Relaxed crystal structures

NbVF6 (I4/mmm), relaxed in r2SCAN+U:
{"group": "I4/mmm", "cell": {"a": 5.736, "c": 8.025}, "sites": [["V", "2a", 0, 0, 0], ["Nb", "2b", 0, 0, 0.5], ["F", "4e", 0, 0, 0.2575], ["F", "8h", 0.2521, 0.2521, 0]]}

ScVF6 (Imma), relaxed in r2SCAN+U:
{"group": "Imma", "cell": {"a": 7.636, "b": 7.382, "c": 10.657}, "sites": [["V", "4a", 0, 0, 0], ["Sc", "4c", 0.25, 0.25, 0.25], ["F", "4e", 0, 0.25, 0.9424], ["F", "4e", 0, 0.25, 0.3113], ["F", "16j", 0.1781, 0.0612, 0.1229]]}
